Relaxed crystal structures

Zr6FeAl2 (P-62m), relaxed in PBE:
{"group": "P-62m", "cell": {"a": 7.954, "c": 3.317}, "sites": [["Zr", "3f", 0.3986, 0, 0], ["Zr", "3g", 0.7512, 0, 0.5], ["Fe", "1a", 0, 0, 0], ["Al", "2d", "1/3", "2/3", 0.5]]}

TaMnSi (P-62m), relaxed in PBE:
{"group": "P-62m", "cell": {"a": 6.4, "c": 3.504}, "sites": [["Ta", "3f", 0.4117, 0, 0], ["Mn", "3g", 0.7535, 0, 0.5], ["Si", "1a", 0, 0, 0], ["Si", "2d", "1/3", "2/3", 0.5]]}

WMnB (P-62m), relaxed in PBE:
{"group": "P-62m", "cell": {"a": 5.941, "c": 3.108}, "sites": [["W", "3f", 0.4103, 0, 0], ["Mn", "3g", 0.7565, 0, 0.5], ["B", "1a", 0, 0, 0], ["B", "2d", "1/3", "2/3", 0.5]]}

VFeB (P-62m), relaxed in PBE:
{"group": "P-62m", "cell": {"a": 5.764, "c": 2.975}, "sites": [["V", "3f", 0.4115, 0, 0], ["Fe", "3g", 0.7521, 0, 0.5], ["B", "1a", 0, 0, 0], ["B", "2d", "1/3", "2/3", 0.5]]}

WReB (P-62m), no spin, relaxed in PBE:
{"group": "P-62m", "cell": {"a": 6.436, "c": 3.051}, "sites": [["W", "3f", 0.4088, 0, 0], ["Re", "3g", 0.7483, 0, 0.5], ["B", "1a", 0, 0, 0], ["B", "2d", "1/3", "2/3", 0.5]]}

TaMnB (P-62m), relaxed in PBE:
{"group": "P-62m", "cell": {"a": 6.126, "c": 3.075}, "sites": [["Ta", "3f", 0.4092, 0, 0], ["Mn", "3g", 0.7548, 0, 0.5], ["B", "1a", 0, 0, 0], ["B", "2d", "1/3", "2/3", 0.5]]}

VMnB (P-62m), relaxed in PBE:
{"group": "P-62m", "cell": {"a": 5.877, "c": 2.884}, "sites": [["V", "3f", 0.4102, 0, 0], ["Mn", "3g", 0.7465, 0, 0.5], ["B", "1a", 0, 0, 0], ["B", "2d", "1/3", "2/3", 0.5]]}

WCrB (P-62m), relaxed in PBE:
{"group": "P-62m", "cell": {"a": 6.08, "c": 3.041}, "sites": [["W", "3f", 0.4096, 0, 0], ["Cr", "3g", 0.7519, 0, 0.5], ["B", "1a", 0, 0, 0], ["B", "2d", "1/3", "2/3", 0.5]]}

V3Mn3B2C (P-62m), relaxed in PBE:
{"group": "P-62m", "cell": {"a": 5.865, "c": 2.84}, "sites": [["V", "3f", 0.407, 0, 0], ["Mn", "3g", 0.7538, 0, 0.5], ["C", "1a", 0, 0, 0], ["B", "2d", "1/3", "2/3", 0.5]]}

W3Cr3B2C (P-62m), relaxed in PBE:
{"group": "P-62m", "cell": {"a": 6.071, "c": 3.001}, "sites": [["W", "3f", 0.4085, 0, 0], ["Cr", "3g", 0.757, 0, 0.5], ["C", "1a", 0, 0, 0], ["B", "2d", "1/3", "2/3", 0.5]]}

Ta3Mn3B2C (P-62m), relaxed in PBE:
{"group": "P-62m", "cell": {"a": 6.097, "c": 3.053}, "sites": [["Ta", "3f", 0.4072, 0, 0], ["Mn", "3g", 0.7613, 0, 0.5], ["C", "1a", 0, 0, 0], ["B", "2d", "1/3", "2/3", 0.5]]}

HfReSi (P-62m), relaxed in PBE:
{"group": "P-62m", "cell": {"a": 6.967, "c": 3.403}, "sites": [["Hf", "3f", 0.4032, 0, 0], ["Re", "3g", 0.7444, 0, 0.5], ["Si", "1a", 0, 0, 0], ["Si", "2d", "1/3", "2/3", 0.5]]}
